Relaxed structures from a DFT study of an N vacancy near the interface of SiO2 on GaN(1-100)

They can include metastable forms and reference structures, such as a clean host or a free molecule. Learned potentials proposed many of the starting structures, and made any amorphous part.

A periodic cell (Ga80H4N79O70Si35, charge +3), relaxed in HSE06:
268
Lattice="12.7344 0 0 0 10.3688 0 -0.7418 0.9081 25.2844" pbc="T T T"
Ga 4.173 3.081 0.348
N 10.935 4.754 0.416
O 6.795 1.654 0.513
Ga 11.076 2.816 0.595
N 4.55 4.912 0.574
Ga 7.812 7.91 0.618
Ga 10.972 7.996 0.6
Ga 1.396 8.098 0.601
N 10.886 9.964 0.611
N 1.484 10.087 0.625
Ga 1.372 2.831 0.699
N 7.734 4.651 0.71
N 1.412 4.783 0.66
Ga 4.545 8.069 0.759
N 4.64 10.063 0.779
Ga 8.062 2.857 0.885
N 7.801 9.82 0.92
Ga 12.548 0.268 1.526
Ga 12.513 5.49 1.486
N 12.573 2.217 1.629
N 3.046 2.286 1.635
Ga 6.145 5.438 1.629
Ga 9.43 5.428 1.557
Ga 2.945 5.553 1.606
N 9.398 7.339 1.605
N 6.175 7.378 1.639
N 12.562 7.434 1.578
N 2.94 7.476 1.648
Ga 9.422 0.172 1.736
Ga 3.006 0.321 1.686
N 9.535 2.143 1.676
Ga 6.21 10.348 1.782
N 12.534 4.822 3.343
N 9.385 4.789 3.392
N 2.992 4.853 3.41
Ga 12.553 8.038 3.431
N 12.555 10 3.377
Ga 2.998 2.912 3.473
Ga 9.451 2.854 3.517
Ga 12.562 2.866 3.458
N 6.172 4.804 3.45
Ga 6.187 7.98 3.518
Ga 9.391 7.988 3.464
Ga 2.959 8.064 3.496
N 9.392 9.95 3.526
N 3 10.024 3.474
N 6.178 9.988 3.584
Ga 6.188 2.976 3.889
Ga 11.007 0.237 4.409
Ga 1.382 0.275 4.382
N 1.421 2.234 4.36
N 4.575 2.215 4.392
N 7.814 2.193 4.36
N 10.999 2.198 4.402
Ga 10.986 5.445 4.365
Ga 1.37 5.464 4.357
Ga 4.537 5.484 4.408
Ga 7.828 5.453 4.385
N 1.385 7.411 4.393
N 4.567 7.417 4.396
N 7.79 7.384 4.391
N 10.98 7.389 4.378
Ga 7.816 0.222 4.456
Ga 4.554 0.252 4.458
Ga 1.391 2.851 6.226
N 1.386 4.805 6.176
N 4.581 4.801 6.205
N 7.78 4.787 6.192
N 10.956 4.795 6.186
Ga 10.979 8.017 6.247
N 1.392 9.987 6.197
N 4.57 9.983 6.248
N 10.975 9.97 6.22
Ga 7.812 2.844 6.306
Ga 10.973 2.843 6.253
Ga 4.558 2.855 6.307
Ga 1.39 8.032 6.256
Ga 4.567 8.031 6.277
Ga 7.781 8.017 6.269
N 7.78 9.973 6.252
N -0.185 2.196 7.136
N 2.974 2.196 7.128
N 6.187 2.202 7.122
Ga 2.966 5.443 7.146
N 6.17 7.382 7.142
N 9.382 7.376 7.139
N 9.383 2.19 7.159
Ga -0.196 5.434 7.158
Ga 6.185 5.436 7.153
Ga 9.381 5.428 7.162
N -0.177 7.384 7.187
N 2.977 7.392 7.178
Ga -0.18 10.609 7.172
Ga 2.965 10.607 7.172
Ga 6.172 10.607 7.167
Ga 9.39 10.599 7.17
Ga -0.207 2.831 8.987
Ga 2.974 2.833 8.983
Ga 6.181 2.837 9
Ga 9.359 2.829 9.036
N -0.209 4.787 8.974
N 2.969 4.789 8.951
N 6.185 4.787 8.965
N 9.363 4.777 8.977
Ga 6.156 8.01 9.013
Ga 9.384 8.009 8.999
N -0.19 9.96 8.98
N 2.97 9.965 8.977
N 6.159 9.961 8.963
N 9.366 9.965 8.977
Ga -0.165 8.012 9.067
Ga 2.968 8.02 9.066
N 1.383 2.167 9.846
N 4.583 2.176 9.848
N 7.775 7.349 9.845
N 7.752 2.202 9.933
N 10.949 2.19 9.923
Ga 1.38 5.447 9.909
Ga 4.571 5.432 9.875
Ga 7.78 5.397 9.941
N 10.965 7.358 9.938
Ga 1.391 10.57 9.945
Ga 4.564 10.584 9.911
Ga 7.75 10.613 9.879
Ga 10.961 10.597 9.917
Ga 10.942 5.404 9.955
N 4.565 7.381 9.96
N 1.413 7.39 10.062
Ga 1.377 2.854 11.64
Ga 7.775 8.018 11.648
Ga 4.561 2.828 11.67
N 1.364 4.815 11.701
N 4.569 4.784 11.661
N 4.54 9.943 11.713
N 10.954 9.936 11.716
N 7.726 9.963 11.661
Ga 7.716 2.819 11.822
Ga 10.949 2.834 11.78
N 7.79 4.76 11.782
N 10.911 4.78 11.789
Ga 4.58 8.01 11.847
Ga 10.963 7.988 11.779
N 1.39 9.915 11.752
Ga 1.417 7.998 12.028
N 2.952 2.207 12.5
N -0.163 2.127 12.605
N 9.343 2.129 12.625
Ga 2.988 5.391 12.642
N 6.25 7.314 12.596
N 9.322 7.402 12.636
Ga 9.331 10.564 12.591
N 6.098 2.121 12.719
Ga -0.209 5.352 12.748
Ga 6.15 5.36 12.651
Ga -0.197 10.527 12.698
Ga 6.139 10.528 12.668
Ga 2.968 10.599 12.714
Ga 9.347 5.423 12.811
N -0.241 7.304 12.897
N 3.099 7.348 13.08
H 9.374 2.403 13.608
Si 2.888 2.84 14.15
O 2.879 4.423 14.132
Si 0.034 2.742 14.244
O -0.188 4.32 14.238
O 5.986 4.384 14.167
Si 9.208 8.161 14.249
O 6.085 9.511 14.175
O 9.148 9.753 14.177
H 2.898 10.254 14.192
Si 5.747 2.818 14.332
Si 6.365 7.943 14.25
O -0.223 9.586 14.26
Si 12.142 8.053 14.512
O 9.463 4.991 14.574
O 1.504 2.276 14.766
O 4.261 2.327 14.798
O 5.196 7.054 14.923
Si 3.62 7.453 14.871
O 7.822 7.574 14.874
O 10.596 7.734 14.922
O 11.648 1.912 15.054
O 6.623 2.138 15.467
O 3.655 8.882 15.67
O 2.824 6.414 15.808
O 0.135 7.345 15.755
Si 9.35 4.68 16.148
O 7.889 4.112 16.492
Si 11.352 2.263 16.6
O 10.386 3.526 16.606
Si 7.238 2.702 16.843
O 8.192 1.468 17.17
O 9.571 5.857 17.23
O 0.018 2.641 17.299
Si 3.841 9.114 17.277
O 10.729 1.001 17.389
Si 2.749 6.365 17.435
Si 0.054 7.525 17.375
O 0.333 9.101 17.6
O 2.727 10.226 17.658
O 1.213 6.527 17.91
O 3.599 7.648 17.946
O 5.217 9.605 17.995
O 6.303 2.997 18.12
O 3.373 5.035 18.108
Si 9.327 1.056 18.189
O 11.45 7.222 18.207
Si 1.385 9.904 18.498
Si 10.061 6.513 18.606
Si 0.425 2.42 18.84
O 8.98 10.009 18.808
O 0.771 0.873 19.124
O 8.881 7.485 19.126
O 1.665 3.344 19.153
O 9.41 2.213 19.326
Si 3.075 4.023 19.334
O 4.186 2.881 19.513
Si 5.753 2.548 19.553
Si 5.559 9.844 19.577
O 1.81 8.881 19.665
O 6.026 0.997 19.816
O 11.959 2.889 19.801
Si 8.461 8.873 19.801
O 10.341 5.572 19.931
O 6.849 8.944 20.021
Si 10.579 2.377 20.425
O 4.228 9.645 20.517
O 6.448 3.3 20.838
O 3.019 4.798 20.755
Si 2.869 8.81 20.856
O 10.84 0.904 21.012
O 3.433 7.336 21.128
O 9.287 9.074 21.205
Si 9.747 5.052 21.334
O 8.132 5.29 21.324
O 5.456 5.659 21.42
O 10.07 3.474 21.5
Si 3.848 5.876 21.561
Si 6.696 4.647 21.655
Si 10.516 9.927 21.813
O 11.865 9.02 21.932
O 1.918 9.241 22.102
O 10.373 5.754 22.71
Si 0.47 9.33 22.808
O 3.425 5.751 23.158
O 0.161 10.905 23.228
O 6.758 4.479 23.349
O 10.026 10.502 23.268
O 2.587 0.859 23.837
O 5.465 0.863 23.899
O 8.286 6.574 23.953
Si 9.905 6.489 24.067
O 5.648 6.778 24.082
O 8.129 1.676 24.166
Si 6.918 5.832 24.231
O 0.549 8.459 24.172
Si 1.068 1.314 24.275
Si 9.759 1.279 24.319
O 3.979 2.946 24.347
Si 4.045 6.688 24.294
O 10.424 7.961 24.34
Si 3.981 1.341 24.438
O 10.46 2.711 24.37
O 0.913 2.904 24.395
O 3.55 8.184 24.44
H 7.096 8.711 24.375
Si 6.724 1.308 24.808
H 0.688 6.036 24.98

A periodic cell (Ga80H4N79O70Si35, charge +2, net moment 1 μB), relaxed in HSE06:
268
Lattice="12.7344 0 0 0 10.3688 0 -0.7418 0.9081 25.2844" pbc="T T T"
N 10.903 4.744 0.428
Ga 10.969 2.795 0.602
N 4.576 4.885 0.65
Ga 10.944 7.968 0.62
Ga 1.39 8.086 0.601
N 10.859 9.938 0.62
N 1.479 10.085 0.598
Ga 1.385 2.845 0.703
N 7.697 4.544 0.707
N 1.4 4.79 0.678
Ga 7.752 8.006 0.661
Ga 7.747 2.632 0.808
Ga 4.483 2.981 0.766
Ga 4.549 8.066 0.79
N 4.636 10.05 0.797
N 7.704 10.063 0.914
Ga 12.538 0.272 1.516
Ga 9.35 5.37 1.54
Ga 12.489 5.471 1.487
N 9.391 2.163 1.641
N 12.525 2.22 1.602
Ga 2.95 5.531 1.616
N 9.333 7.335 1.587
N 12.547 7.422 1.577
Ga 9.404 0.225 1.737
Ga 2.979 0.302 1.699
N 2.997 2.259 1.679
Ga 6.179 5.444 1.657
N 6.182 7.398 1.656
N 2.928 7.467 1.661
O 6.132 2.203 1.831
Ga 6.125 0.207 1.859
N 12.509 4.814 3.346
Ga 12.518 2.854 3.44
N 2.973 4.834 3.429
N 9.351 4.79 3.395
Ga 12.533 8.029 3.428
N 12.533 9.993 3.369
Ga 9.369 2.846 3.489
Ga 2.963 2.885 3.518
N 6.156 4.803 3.471
Ga 2.944 8.047 3.508
Ga 6.167 8 3.532
Ga 9.355 7.977 3.459
N 9.358 9.94 3.509
N 2.975 10.006 3.489
N 6.151 9.968 3.609
Ga 6.162 2.889 3.666
Ga 10.972 0.235 4.391
Ga 1.355 0.264 4.384
N 1.366 2.222 4.374
N 4.552 2.214 4.421
N 7.78 2.194 4.402
N 10.946 2.195 4.376
Ga 7.781 5.434 4.395
Ga 10.951 5.434 4.352
Ga 1.351 5.451 4.356
Ga 4.543 5.459 4.41
N 1.36 7.401 4.399
N 4.549 7.402 4.405
N 7.768 7.376 4.403
N 10.955 7.383 4.369
Ga 7.787 0.232 4.462
Ga 4.532 0.257 4.476
Ga 1.365 2.845 6.23
Ga 10.937 2.836 6.232
N 1.366 4.799 6.184
N 4.563 4.799 6.223
N 7.764 4.786 6.212
N 10.936 4.791 6.184
Ga 10.957 8.013 6.236
N 1.371 9.981 6.203
N 10.953 9.968 6.21
Ga 4.556 2.848 6.281
Ga 7.775 2.835 6.273
Ga 1.372 8.025 6.256
Ga 4.55 8.021 6.275
Ga 7.763 8.012 6.266
N 4.548 9.973 6.266
N 7.763 9.966 6.261
N 2.957 2.197 7.13
N 6.168 2.197 7.14
N 12.516 2.194 7.134
Ga 2.953 5.436 7.144
N 9.367 7.373 7.144
N 9.357 2.192 7.162
Ga 6.169 5.428 7.156
Ga 9.36 5.422 7.158
Ga 12.517 5.429 7.151
N -0.2 7.381 7.188
N 2.956 7.387 7.186
N 6.153 7.378 7.153
Ga -0.204 10.607 7.163
Ga 2.948 10.61 7.172
Ga 6.155 10.607 7.168
Ga 9.368 10.603 7.164
Ga -0.226 2.831 8.979
Ga 2.963 2.832 8.973
Ga 6.168 2.835 8.994
Ga 9.343 2.829 9.023
N -0.222 4.788 8.976
N 2.957 4.789 8.959
N 6.173 4.787 8.978
N 9.353 4.778 8.984
Ga 6.145 8.009 9.011
Ga 9.373 8.009 8.993
N -0.204 9.96 8.979
N 2.956 9.965 8.983
N 6.147 9.96 8.972
N 9.355 9.966 8.979
Ga -0.18 8.011 9.06
Ga 2.956 8.019 9.063
N 1.368 2.17 9.845
N 4.569 2.178 9.854
N 7.741 2.204 9.939
N 10.934 2.192 9.926
Ga 1.369 5.447 9.906
Ga 4.56 5.432 9.876
Ga 7.77 5.397 9.94
N 7.766 7.351 9.851
N 10.954 7.36 9.941
Ga 1.378 10.573 9.939
Ga 4.552 10.585 9.91
Ga 7.739 10.615 9.877
Ga 10.948 10.6 9.912
Ga 10.93 5.405 9.952
N 4.552 7.382 9.968
N 1.4 7.392 10.066
Ga 1.373 2.858 11.634
Ga 7.773 8.022 11.646
Ga 4.556 2.832 11.668
N 1.359 4.82 11.704
N 4.563 4.788 11.669
N 4.534 9.946 11.717
N 10.948 9.941 11.717
N 7.721 9.967 11.664
Ga 7.712 2.822 11.817
Ga 10.941 2.837 11.775
N 7.788 4.764 11.79
N 10.906 4.785 11.792
Ga 4.575 8.012 11.847
Ga 10.958 7.992 11.776
N 1.384 9.919 11.752
Ga 1.411 8.002 12.022
N 2.947 2.211 12.503
N -0.168 2.132 12.603
N 9.338 2.133 12.629
Ga 2.983 5.396 12.646
N 6.248 7.318 12.6
N 9.32 7.407 12.641
Ga 9.325 10.568 12.589
N 6.093 2.125 12.723
Ga -0.213 5.357 12.746
Ga 6.146 5.363 12.653
Ga -0.203 10.532 12.693
Ga 6.134 10.532 12.665
Ga 2.961 10.601 12.713
Ga 9.345 5.428 12.812
N -0.243 7.31 12.902
N 3.098 7.353 13.091
H 9.37 2.405 13.611
Si 2.887 2.844 14.149
O 2.878 4.427 14.138
Si 0.035 2.748 14.237
O -0.184 4.326 14.239
O 5.986 4.389 14.174
Si 6.369 7.95 14.249
O 6.088 9.518 14.178
O 9.154 9.759 14.179
H 2.894 10.256 14.192
Si 5.748 2.822 14.334
Si 9.213 8.167 14.25
O -0.227 9.596 14.261
Si 12.145 8.062 14.514
O 9.481 5.014 14.583
O 1.503 2.279 14.766
O 4.262 2.332 14.802
O 5.204 7.061 14.93
Si 3.628 7.46 14.877
O 7.826 7.584 14.878
O 10.6 7.742 14.93
O 11.65 1.922 15.053
O 6.631 2.147 15.47
O 3.671 8.887 15.686
O 2.845 6.419 15.824
O 0.15 7.369 15.761
Si 9.373 4.696 16.155
O 7.914 4.116 16.491
Si 11.374 2.281 16.599
O 10.414 3.547 16.615
Si 7.257 2.709 16.839
O 8.212 1.475 17.174
O 9.59 5.866 17.248
O 0.048 2.654 17.285
Si 3.884 9.115 17.291
O 10.754 1.022 17.393
Si 0.089 7.54 17.381
Si 2.777 6.371 17.451
O 0.393 9.108 17.621
O 2.787 10.239 17.688
O 1.239 6.531 17.917
O 3.622 7.656 17.963
O 5.276 9.58 18.001
O 6.32 3.01 18.113
O 3.409 5.049 18.129
Si 9.353 1.075 18.194
O 11.482 7.236 18.208
Si 1.437 9.923 18.521
Si 10.1 6.521 18.62
Si 0.453 2.44 18.828
O 9.031 10.027 18.82
O 0.808 0.898 19.116
O 1.685 3.373 19.143
O 8.932 7.504 19.144
O 9.431 2.234 19.328
Si 3.106 4.023 19.347
Si 5.773 2.552 19.545
O 4.201 2.86 19.493
Si 5.628 9.838 19.581
O 1.855 8.926 19.71
O 6.067 1.002 19.798
O 11.98 2.913 19.778
Si 8.539 8.893 19.831
O 10.384 5.584 19.944
O 6.928 8.968 20.052
Si 10.612 2.391 20.419
O 4.311 9.617 20.526
O 6.455 3.312 20.827
O 3.065 4.765 20.782
Si 2.944 8.805 20.871
O 10.89 0.915 20.984
O 3.447 7.304 21.086
O 9.399 9.087 21.217
Si 9.768 5.058 21.341
O 8.154 5.289 21.285
O 5.484 5.679 21.403
O 10.107 3.482 21.498
Si 6.717 4.663 21.642
Si 3.876 5.867 21.582
O 12.032 9.018 21.829
Si 10.672 9.915 21.786
O 2.062 9.243 22.157
O 10.35 5.754 22.729
Si 0.579 9.334 22.795
O 3.454 5.741 23.167
O 0.291 10.915 23.164
O 6.782 4.484 23.316
O 10.376 10.437 23.299
O 2.647 1.083 23.832
O 5.468 0.859 23.852
O 8.214 1.201 23.853
O 8.259 6.598 23.986
Si 9.88 6.48 24.095
O 5.653 6.764 24.115
O 0.574 8.469 24.16
Si 9.825 1.169 24.286
Si 1.084 1.365 24.266
Si 6.915 5.799 24.266
O 10.292 2.689 24.368
O 0.798 2.927 24.383
Si 4.052 6.629 24.357
O 10.423 7.946 24.352
H 7.043 8.928 24.402
Si 4.046 1.387 24.512
O 3.542 8.125 24.496
Si 6.84 1.213 24.608
O 4.315 2.963 24.641
H 0.688 6.028 24.995

A periodic cell (Ga80H4N79O70Si35, charge +1), relaxed in HSE06:
268
Lattice="12.7344 0 0 0 10.3688 0 -0.7418 0.9081 25.2844" pbc="T T T"
N 10.906 4.729 0.429
Ga 7.765 2.558 0.648
Ga 10.951 2.771 0.623
Ga 10.935 7.957 0.634
Ga 1.393 8.076 0.608
N 10.863 9.924 0.639
N 1.481 10.069 0.608
Ga 1.394 2.828 0.707
N 7.704 4.518 0.693
N 1.403 4.777 0.683
N 4.577 4.871 0.656
Ga 7.756 8.042 0.651
Ga 4.504 2.959 0.806
Ga 4.561 8.066 0.794
N 4.636 10.05 0.816
N 7.715 10.017 0.925
Ga 12.531 0.26 1.511
Ga 9.334 5.351 1.533
Ga 12.486 5.456 1.483
N 12.531 2.208 1.605
Ga 6.198 5.43 1.645
Ga 2.959 5.521 1.615
N 9.336 7.316 1.599
N 12.55 7.408 1.583
Ga 9.383 0.224 1.742
Ga 2.987 0.295 1.704
N 9.393 2.166 1.669
N 2.988 2.251 1.703
N 6.182 7.383 1.664
N 2.932 7.457 1.666
O 6.097 2.197 1.842
Ga 6.152 0.2 1.854
Ga 12.515 2.842 3.439
N 2.973 4.828 3.437
N 9.35 4.783 3.403
N 12.51 4.804 3.352
Ga 12.533 8.021 3.427
N 12.534 9.986 3.377
Ga 9.364 2.833 3.474
Ga 2.961 2.876 3.526
N 6.158 4.795 3.472
Ga 2.947 8.04 3.507
Ga 6.169 7.993 3.522
Ga 9.355 7.968 3.451
N 9.362 9.93 3.525
N 2.974 9.998 3.501
Ga 6.166 2.874 3.641
N 6.15 9.96 3.618
Ga 10.947 5.427 4.346
Ga 10.97 0.232 4.389
Ga 1.355 0.258 4.382
N 1.362 2.216 4.387
N 4.553 2.211 4.434
N 7.777 2.186 4.412
N 10.947 2.191 4.39
Ga 1.351 5.444 4.352
Ga 7.781 5.425 4.388
Ga 4.55 5.451 4.402
N 1.361 7.394 4.406
N 4.55 7.395 4.413
N 7.768 7.368 4.41
N 10.957 7.376 4.377
Ga 7.787 0.224 4.459
Ga 4.537 0.253 4.472
Ga 1.364 2.841 6.231
Ga 10.937 2.833 6.228
N 1.366 4.797 6.19
N 4.564 4.798 6.227
N 7.764 4.783 6.217
N 10.938 4.789 6.19
Ga 10.957 8.01 6.231
N 1.372 9.978 6.211
N 10.955 9.965 6.219
Ga 4.558 2.845 6.276
Ga 7.774 2.83 6.264
Ga 1.373 8.022 6.253
Ga 4.551 8.018 6.269
Ga 7.763 8.008 6.259
N 4.549 9.97 6.272
N 7.763 9.962 6.269
N 2.958 2.197 7.137
N 6.169 2.195 7.149
N 12.516 2.193 7.144
Ga 2.954 5.434 7.139
Ga 12.517 5.428 7.148
N 9.368 7.372 7.148
N 9.356 2.191 7.168
Ga 6.17 5.426 7.151
Ga 9.36 5.42 7.153
N -0.199 7.38 7.194
N 2.957 7.386 7.192
N 6.153 7.377 7.158
Ga -0.204 10.605 7.161
Ga 2.949 10.609 7.169
Ga 6.155 10.605 7.165
Ga 9.369 10.602 7.16
Ga -0.225 2.832 8.979
Ga 2.964 2.833 8.97
Ga 6.169 2.836 8.99
Ga 9.344 2.829 9.018
N -0.221 4.789 8.982
N 2.957 4.791 8.963
N 6.174 4.789 8.982
N 9.354 4.78 8.987
Ga 6.146 8.01 9.007
Ga 9.373 8.01 8.988
N -0.203 9.961 8.985
N 2.957 9.966 8.987
N 6.148 9.961 8.977
N 9.355 9.967 8.983
Ga -0.179 8.012 9.056
Ga 2.958 8.02 9.059
N 1.369 2.173 9.85
N 4.57 2.18 9.858
N 7.742 2.205 9.943
N 10.934 2.194 9.931
Ga 1.371 5.449 9.904
Ga 4.561 5.434 9.873
Ga 7.771 5.399 9.936
Ga 10.931 5.407 9.949
N 7.767 7.353 9.854
N 10.954 7.362 9.944
Ga 1.379 10.575 9.937
Ga 4.553 10.587 9.907
Ga 7.74 10.617 9.874
Ga 10.948 10.602 9.909
N 4.552 7.384 9.971
N 1.401 7.394 10.07
Ga 1.374 2.862 11.634
Ga 7.774 8.025 11.643
Ga 4.556 2.836 11.665
N 1.361 4.825 11.707
N 4.564 4.793 11.67
N 4.534 9.95 11.72
N 10.949 9.945 11.719
N 7.722 9.97 11.666
Ga 7.714 2.825 11.813
Ga 10.941 2.841 11.773
N 7.789 4.768 11.792
N 10.907 4.788 11.795
Ga 4.576 8.015 11.843
Ga 10.958 7.997 11.772
N 1.385 9.923 11.754
Ga 1.411 8.005 12.015
N 2.949 2.216 12.507
N -0.166 2.138 12.606
N 9.339 2.137 12.631
Ga 2.984 5.4 12.646
Ga 6.147 5.366 12.649
N 6.25 7.323 12.601
N 9.321 7.412 12.642
Ga 9.326 10.573 12.588
N 6.094 2.129 12.722
Ga -0.213 5.361 12.745
Ga -0.202 10.537 12.691
Ga 6.135 10.535 12.663
Ga 2.962 10.605 12.713
Ga 9.345 5.432 12.811
N -0.243 7.315 12.902
N 3.1 7.358 13.094
H 9.369 2.409 13.614
O 2.881 4.433 14.141
Si 0.037 2.753 14.238
Si 2.89 2.849 14.15
O -0.183 4.332 14.241
O 5.987 4.394 14.173
Si 6.371 7.954 14.248
Si 9.215 8.172 14.249
O 6.091 9.523 14.179
O 9.156 9.764 14.18
H 2.891 10.266 14.194
Si 5.751 2.826 14.329
O -0.227 9.603 14.261
Si 12.146 8.068 14.511
O 9.478 5.027 14.586
O 1.506 2.287 14.769
O 4.266 2.339 14.805
O 5.208 7.066 14.932
Si 3.631 7.466 14.877
O 7.827 7.59 14.879
O 10.602 7.748 14.93
O 11.652 1.928 15.055
O 6.642 2.149 15.457
O 3.677 8.894 15.683
O 2.847 6.427 15.826
O 0.153 7.376 15.758
Si 9.369 4.706 16.157
O 7.91 4.124 16.49
Si 11.372 2.29 16.6
O 10.408 3.554 16.609
Si 7.258 2.712 16.833
O 8.22 1.484 17.169
O 0.043 2.673 17.282
O 9.589 5.872 17.253
Si 3.886 9.128 17.289
O 10.756 1.031 17.395
Si 0.09 7.554 17.378
Si 2.778 6.382 17.454
O 0.394 9.124 17.61
O 2.786 10.253 17.673
O 1.239 6.547 17.916
O 3.624 7.669 17.959
O 5.276 9.592 18.002
O 6.306 3.004 18.093
O 3.407 5.061 18.132
Si 9.354 1.082 18.198
O 11.48 7.251 18.197
Si 1.439 9.939 18.512
Si 10.103 6.531 18.625
Si 0.447 2.457 18.827
O 9.028 10.031 18.815
O 0.81 0.915 19.102
O 1.675 3.397 19.137
O 8.936 7.515 19.144
O 9.429 2.24 19.329
Si 3.103 4.029 19.348
Si 5.765 2.561 19.536
O 4.188 2.854 19.466
Si 5.627 9.847 19.586
O 1.855 8.945 19.697
O 6.063 1.013 19.796
O 11.972 2.918 19.775
Si 8.542 8.903 19.838
O 10.401 5.596 19.942
O 6.929 8.977 20.047
Si 10.607 2.394 20.427
O 4.307 9.616 20.522
O 6.447 3.347 20.792
O 3.074 4.753 20.787
Si 2.937 8.803 20.866
O 10.889 0.916 20.981
O 3.425 7.294 21.04
O 8.159 5.307 21.244
O 9.403 9.098 21.217
Si 9.769 5.072 21.34
O 5.481 5.711 21.362
O 10.103 3.494 21.494
Si 6.716 4.697 21.616
Si 3.876 5.876 21.576
O 12.033 9.018 21.825
Si 10.676 9.922 21.804
O 2.055 9.22 22.15
O 10.357 5.762 22.722
Si 0.577 9.327 22.802
O 3.446 5.759 23.152
O 0.3 10.908 23.161
O 6.776 4.518 23.27
O 10.405 10.441 23.31
O 2.655 1.01 23.844
O 5.496 0.926 23.913
O 8.202 1.106 23.889
O 8.268 6.58 23.968
Si 9.883 6.47 24.104
O 5.641 6.75 24.105
O 0.572 8.46 24.163
Si 9.789 1.145 24.301
Si 1.103 1.34 24.274
Si 6.914 5.802 24.264
O 10.263 2.67 24.383
O 0.816 2.903 24.389
Si 4.047 6.617 24.366
O 10.428 7.936 24.362
H 7.045 8.79 24.414
Si 4.05 1.389 24.517
O 3.531 8.111 24.509
O 4.173 2.984 24.612
Si 6.854 1.44 24.683
H 0.693 6.015 25
